Relaxed structures from a DFT study of B on Ge's site in Ge (Fd-3m); at the measured lattice

They can include metastable forms, forms that only their symmetry keeps from distorting, and reference structures, such as a clean host or a free molecule. Many lattices were held, and may come from another functional. Learned potentials proposed many of the starting structures, and made any amorphous part.

A supercell with the defect (1 B and 63 Ge atoms, charge -1), relaxed in r2SCAN:
64
Lattice="-11.3141 0.0001 0 -0.0001 11.3155 0 0 0 -11.3156" pbc="T T T"
Ge -10.779 0.535 -10.765
Ge -1.941 9.374 -10.789
Ge -4.942 0.707 -10.606
Ge -7.802 3.513 -10.61
Ge -2.125 3.525 -10.605
Ge -10.607 6.373 -10.606
Ge -4.924 6.391 -10.623
Ge -7.79 9.19 -10.605
Ge -0.716 7.839 -9.253
Ge -3.476 10.599 -9.254
Ge -6.366 2.117 -9.194
Ge -0.696 2.069 -9.246
Ge -9.197 4.948 -9.194
Ge -3.531 4.957 -9.198
Ge -6.358 7.784 -9.198
Ge -9.245 10.62 -9.246
Ge -7.805 0.7 -7.8
Ge -2.124 0.707 -7.787
Ge -10.614 3.51 -7.8
Ge -4.95 3.537 -7.78
Ge -7.778 6.365 -7.78
Ge -2.108 6.391 -7.806
Ge -10.607 9.191 -7.787
Ge -4.924 9.208 -7.806
Ge -9.203 2.112 -6.361
Ge -3.535 2.117 -6.363
Ge -6.367 4.948 -6.362
Ge -0.708 4.95 -6.364
Ge -9.197 7.78 -6.363
Ge -3.532 7.784 -6.372
Ge -6.364 10.608 -6.365
Ge -0.708 10.607 -6.365
Ge -4.95 6.365 -4.952
Ge -10.614 0.7 -4.93
Ge -4.93 0.7 -4.924
Ge -7.785 3.53 -4.945
Ge -2.12 3.513 -4.928
Ge -10.614 6.385 -4.924
Ge -7.802 9.195 -4.928
Ge -2.125 9.19 -4.94
Ge -6.367 2.112 -3.526
Ge -0.736 2.068 -3.483
Ge -9.203 4.947 -3.526
Ge -3.535 4.948 -3.532
Ge -6.367 7.78 -3.532
Ge -0.696 7.832 -3.483
Ge -9.246 10.579 -3.483
Ge -3.483 10.62 -3.483
Ge -7.799 0.7 -2.115
Ge -10.614 3.515 -2.115
Ge -4.93 3.51 -2.114
Ge -7.805 6.385 -2.114
Ge -2.124 6.372 -2.122
Ge -4.943 9.191 -2.122
Ge -1.965 0.535 -1.949
Ge -10.779 9.351 -1.95
Ge -9.246 2.069 -0.678
Ge -3.483 2.069 -0.719
Ge -6.364 4.951 -0.706
Ge -0.708 4.95 -0.706
Ge -9.245 7.832 -0.719
Ge -3.476 7.839 -0.698
Ge -6.364 10.607 -0.706
B -0.69 10.625 -0.723

A supercell with the defect (1 B and 63 Ge atoms, charge -1), relaxed in HSE06:
64
Lattice="-11.3141 0.0001 0 -0.0001 11.3155 0 0 0 -11.3156" pbc="T T T"
Ge -10.782 0.532 -10.768
Ge -1.94 9.376 -10.79
Ge -4.943 0.707 -10.605
Ge -7.802 3.512 -10.611
Ge -2.124 3.525 -10.606
Ge -10.608 6.371 -10.605
Ge -4.925 6.39 -10.62
Ge -7.79 9.191 -10.606
Ge -0.717 7.839 -9.254
Ge -3.476 10.598 -9.254
Ge -6.367 2.118 -9.195
Ge -0.696 2.067 -9.248
Ge -9.196 4.948 -9.195
Ge -3.532 4.955 -9.198
Ge -6.359 7.783 -9.198
Ge -9.247 10.619 -9.248
Ge -7.805 0.699 -7.8
Ge -2.125 0.707 -7.786
Ge -10.615 3.509 -7.8
Ge -4.95 3.535 -7.779
Ge -7.779 6.365 -7.779
Ge -2.11 6.39 -7.805
Ge -10.608 9.19 -7.786
Ge -4.925 9.205 -7.804
Ge -9.2 2.114 -6.363
Ge -3.535 2.118 -6.362
Ge -6.365 4.95 -6.364
Ge -0.708 4.951 -6.365
Ge -9.196 7.78 -6.362
Ge -3.532 7.783 -6.37
Ge -6.364 10.608 -6.365
Ge -0.707 10.609 -6.365
Ge -10.612 0.702 -4.932
Ge -4.93 0.699 -4.924
Ge -7.782 3.532 -4.947
Ge -2.119 3.512 -4.927
Ge -10.615 6.385 -4.924
Ge -4.95 6.365 -4.95
Ge -7.802 9.196 -4.927
Ge -2.124 9.191 -4.94
Ge -6.366 2.115 -3.529
Ge -0.734 2.067 -3.481
Ge -9.2 4.949 -3.529
Ge -3.535 4.948 -3.532
Ge -6.367 7.78 -3.532
Ge -0.696 7.834 -3.481
Ge -9.248 10.582 -3.481
Ge -3.481 10.619 -3.482
Ge -7.798 0.702 -2.117
Ge -10.612 3.517 -2.117
Ge -4.93 3.509 -2.113
Ge -7.806 6.385 -2.114
Ge -2.125 6.371 -2.121
Ge -4.944 9.19 -2.121
Ge -1.961 0.532 -1.946
Ge -10.783 9.354 -1.946
Ge -9.248 2.067 -0.68
Ge -3.481 2.067 -0.718
Ge -6.364 4.951 -0.707
Ge -0.707 4.95 -0.707
Ge -9.247 7.834 -0.718
Ge -3.476 7.84 -0.697
Ge -6.364 10.609 -0.707
B -0.692 10.623 -0.721

A supercell with the defect (1 B and 63 Ge atoms, charge -1), relaxed in PBEsol:
64
Lattice="-11.3141 0.0001 0 -0.0001 11.3155 0 0 0 -11.3156" pbc="T T T"
Ge -10.787 0.527 -10.769
Ge -1.931 9.384 -10.799
Ge -4.944 0.707 -10.605
Ge -7.803 3.512 -10.61
Ge -2.124 3.525 -10.606
Ge -10.608 6.371 -10.605
Ge -4.923 6.392 -10.623
Ge -7.789 9.191 -10.606
Ge -0.696 2.065 -9.25
Ge -0.717 7.844 -9.258
Ge -9.249 10.619 -9.25
Ge -3.471 10.599 -9.258
Ge -6.367 2.118 -9.194
Ge -9.197 4.948 -9.194
Ge -3.532 4.957 -9.198
Ge -6.358 7.784 -9.198
Ge -7.807 0.699 -7.8
Ge -2.125 0.706 -7.786
Ge -10.616 3.508 -7.8
Ge -4.95 3.536 -7.78
Ge -7.779 6.365 -7.78
Ge -2.108 6.391 -7.807
Ge -10.608 9.19 -7.786
Ge -4.923 9.208 -7.807
Ge -9.201 2.113 -6.362
Ge -3.536 2.118 -6.362
Ge -6.365 4.95 -6.364
Ge -0.708 4.951 -6.365
Ge -9.197 7.779 -6.362
Ge -3.532 7.783 -6.371
Ge -6.364 10.608 -6.365
Ge -0.706 10.609 -6.364
Ge -4.95 6.365 -4.951
Ge -10.613 0.701 -4.929
Ge -4.929 0.699 -4.922
Ge -7.782 3.532 -4.947
Ge -2.12 3.512 -4.927
Ge -10.616 6.386 -4.922
Ge -7.803 9.195 -4.927
Ge -2.124 9.191 -4.941
Ge -6.367 2.113 -3.527
Ge -0.739 2.064 -3.479
Ge -9.201 4.948 -3.527
Ge -3.536 4.948 -3.532
Ge -6.367 7.779 -3.532
Ge -0.696 7.836 -3.479
Ge -9.25 10.576 -3.479
Ge -3.479 10.619 -3.48
Ge -7.801 0.701 -2.116
Ge -10.613 3.514 -2.116
Ge -4.929 3.508 -2.113
Ge -7.807 6.386 -2.113
Ge -2.125 6.371 -2.121
Ge -4.944 9.19 -2.121
Ge -1.96 0.527 -1.942
Ge -10.788 9.355 -1.942
Ge -9.25 2.065 -0.675
Ge -3.479 2.065 -0.718
Ge -6.364 4.951 -0.707
Ge -0.706 4.95 -0.708
Ge -9.249 7.836 -0.718
Ge -3.471 7.844 -0.698
Ge -6.365 10.609 -0.708
B -0.686 10.629 -0.727

A supercell with the defect (1 B and 63 Ge atoms, charge -1), relaxed in RPBE:
64
Lattice="-11.3141 0.0001 0 -0.0001 11.3155 0 0 0 -11.3156" pbc="T T T"
Ge -10.789 0.525 -10.773
Ge -1.931 9.384 -10.799
Ge -4.943 0.707 -10.605
Ge -7.803 3.512 -10.611
Ge -2.124 3.526 -10.606
Ge -10.607 6.372 -10.605
Ge -4.922 6.393 -10.623
Ge -7.789 9.191 -10.606
Ge -0.694 2.065 -9.251
Ge -0.719 7.844 -9.258
Ge -9.25 10.622 -9.251
Ge -3.471 10.596 -9.258
Ge -6.367 2.118 -9.193
Ge -9.197 4.948 -9.193
Ge -3.532 4.956 -9.198
Ge -6.358 7.783 -9.198
Ge -7.807 0.698 -7.801
Ge -2.125 0.707 -7.786
Ge -10.616 3.508 -7.801
Ge -4.95 3.536 -7.78
Ge -7.778 6.365 -7.78
Ge -2.107 6.392 -7.807
Ge -10.607 9.191 -7.786
Ge -4.923 9.208 -7.807
Ge -9.201 2.113 -6.361
Ge -3.536 2.118 -6.362
Ge -6.365 4.949 -6.364
Ge -0.708 4.951 -6.365
Ge -9.197 7.779 -6.362
Ge -3.532 7.783 -6.371
Ge -6.364 10.608 -6.365
Ge -0.706 10.609 -6.364
Ge -4.95 6.365 -4.951
Ge -10.612 0.702 -4.929
Ge -4.929 0.698 -4.922
Ge -7.782 3.533 -4.947
Ge -2.119 3.512 -4.927
Ge -10.616 6.386 -4.922
Ge -7.803 9.196 -4.927
Ge -2.124 9.191 -4.941
Ge -6.368 2.113 -3.527
Ge -0.741 2.063 -3.478
Ge -9.201 4.947 -3.527
Ge -3.536 4.948 -3.532
Ge -6.367 7.779 -3.532
Ge -0.694 7.837 -3.479
Ge -9.251 10.575 -3.478
Ge -3.478 10.621 -3.479
Ge -7.801 0.702 -2.117
Ge -10.612 3.514 -2.117
Ge -4.929 3.507 -2.113
Ge -7.807 6.386 -2.113
Ge -2.125 6.372 -2.122
Ge -4.943 9.19 -2.122
Ge -1.957 0.525 -1.94
Ge -10.789 9.358 -1.94
Ge -9.251 2.063 -0.674
Ge -3.478 2.065 -0.72
Ge -6.364 4.951 -0.706
Ge -0.706 4.95 -0.708
Ge -9.25 7.837 -0.72
Ge -3.471 7.844 -0.695
Ge -6.365 10.609 -0.708
B -0.689 10.626 -0.724
